Relaxed surfaces of Po3SeMg4 (I-42m)

Miller indices refer to the conventional cell with roughly a = 6.5 Å, c = 12.9 Å. A slab's termination, or an adsorbate's site, needn't be the most stable one. Unless it was free, the lattice is the bulk crystal's, which may come from another functional.

A (110) slab (12 Mg, 9 Po and 3 Se atoms), relaxed in r2SCAN with the first 8 atoms held:
24
Lattice="7.9133 0 0 -2.6032 7.4728 0 0 0 25.9489" pbc="T T F"
Se 0 0 11.744
Mg -0.008 2.609 11.744
Po 2.655 3.736 11.744
Mg 2.844 6.622 11.744
Mg -1.366 6.594 13.866
Po 3.957 0 14.036
Po -1.302 3.736 14.036
Mg 3.892 2.857 14.205
Po -2.438 7.355 6.96
Se 2.72 3.69 7.166
Mg 0.507 2.603 7.639
Mg 3.018 6.138 7.639
Mg 3.898 2.853 9.26
Po 3.932 0.004 9.457
Po 6.6 3.759 9.457
Mg -1.429 6.638 9.55
Po 7.84 0.052 16.228
Se 2.65 3.74 16.318
Mg 0.144 2.932 16.443
Mg 2.588 6.372 16.443
Mg 4.289 2.575 17.921
Mg -0.945 6.294 18.072
Po -1.192 3.631 18.875
Po 1.489 7.403 18.875

A (102) slab (20 Mg, 15 Po and 5 Se atoms), relaxed in r2SCAN:
40
Lattice="6.4823 0 0 0 18.2899 0 0 0 23.7687" pbc="T T F"
Po 0.026 13.745 7.034
Po 0.021 18.174 7.027
Po 0.124 4.642 7.064
Se 6.472 9.135 7.411
Mg 5.251 2.292 7.766
Mg 5.264 6.981 7.833
Mg 5.37 11.328 7.909
Mg 5.029 15.958 7.941
Mg 1.587 18.091 9.432
Mg 1.42 9.136 9.51
Mg 1.529 13.884 9.464
Po 3.095 2.262 9.58
Po 3.086 11.467 9.565
Se 3.108 15.97 9.627
Mg 1.336 4.555 9.657
Po 3.119 6.824 9.657
Mg 4.865 2.415 11.831
Mg 4.587 15.988 11.778
Po 6.389 18.253 11.791
Se 6.391 4.55 11.884
Mg 4.865 6.685 11.937
Po 6.371 13.695 11.884
Po 6.389 9.137 11.978
Mg 4.587 11.401 11.991
Po 3.119 2.276 14.112
Mg 1.336 4.545 14.112
Se 3.108 11.42 14.142
Po 3.095 6.838 14.189
Po 3.086 15.923 14.203
Mg 1.587 9.299 14.336
Mg 1.529 13.506 14.305
Mg 1.42 18.254 14.259
Mg 5.029 11.432 15.828
Mg 5.264 2.119 15.935
Mg 5.37 16.062 15.86
Mg 5.251 6.808 16.003
Se 6.472 18.255 16.358
Po 0.124 4.458 16.705
Po 0.021 9.216 16.742
Po 0.026 13.645 16.734

A (103) slab (24 Mg, 18 Po and 6 Se atoms), relaxed in r2SCAN with the first 20 atoms held:
48
Lattice="12.1103 0 0 3.4698 12.4916 0 0 0 25.0706" pbc="T T F"
Mg 5.132 0.381 10.744
Mg 6.867 6.627 10.744
Po 8.607 4.337 11.046
Po 10.342 10.583 11.046
Mg 11.278 5.401 11.348
Mg 13.013 11.647 11.348
Po 12.927 3.137 11.942
Po 14.662 9.383 11.942
Mg 3.525 3.942 12.403
Mg 5.26 10.188 12.403
Se 5.137 1.937 12.838
Se 6.872 8.183 12.838
Mg 7.552 2.824 13.273
Mg 9.287 9.069 13.273
Po 9.457 0.737 13.734
Po 11.192 6.983 13.734
Mg 12.037 1.827 14.327
Mg 13.772 8.073 14.327
Po 3.402 5.783 14.63
Po 5.137 12.029 14.63
Po 1.29 2.131 7.057
Po 3.362 9.217 7.239
Mg 3.557 11.964 7.764
Po 5.935 1.318 8.143
Po 7.801 7.565 8.194
Mg 3.714 3.049 8.343
Mg 5.872 9.529 8.455
Mg 8.349 2.237 9.18
Se 10.251 0.503 9.272
Se 12.066 6.667 9.277
Mg 10.246 8.351 9.292
Mg 2.279 7.681 9.574
Mg 12.518 1.69 9.673
Po 4.19 5.425 9.99
Po 5.885 11.844 10.162
Mg 4.63 0.711 14.986
Mg 6.18 6.903 15.092
Mg 10.29 4.9 15.443
Mg 12.112 11.203 15.479
Po 9.368 10.688 15.639
Po 7.545 4.431 15.68
Mg 2.371 3.641 16.337
Mg 3.871 10.017 16.278
Se 11.994 3.29 16.365
Se 13.582 9.46 16.442
Mg 6.841 11.315 17.044
Po 5.917 8.644 17.525
Po 4.039 1.665 17.567

A (001) slab (8 Mg, 6 Po and 2 Se atoms), relaxed in r2SCAN with the first 6 atoms held:
16
Lattice="6.4823 0 0 0 6.4823 0 0 0 27.2211" pbc="T T F"
Po 3.241 0 11.903
Po 0 3.241 11.903
Mg 4.982 1.501 13.611
Mg 1.501 4.982 13.611
Se 0 0 15.128
Po 3.241 3.241 15.128
Po 6.334 0.148 8.513
Se 3.235 3.247 8.839
Mg 1.604 4.879 9.658
Mg 1.704 1.672 10.083
Mg 4.81 4.778 10.083
Mg 1.382 1.495 16.718
Mg 4.987 5.1 16.718
Mg 4.382 2.1 17.83
Po 0.164 3.473 18.401
Po 3.009 6.318 18.401
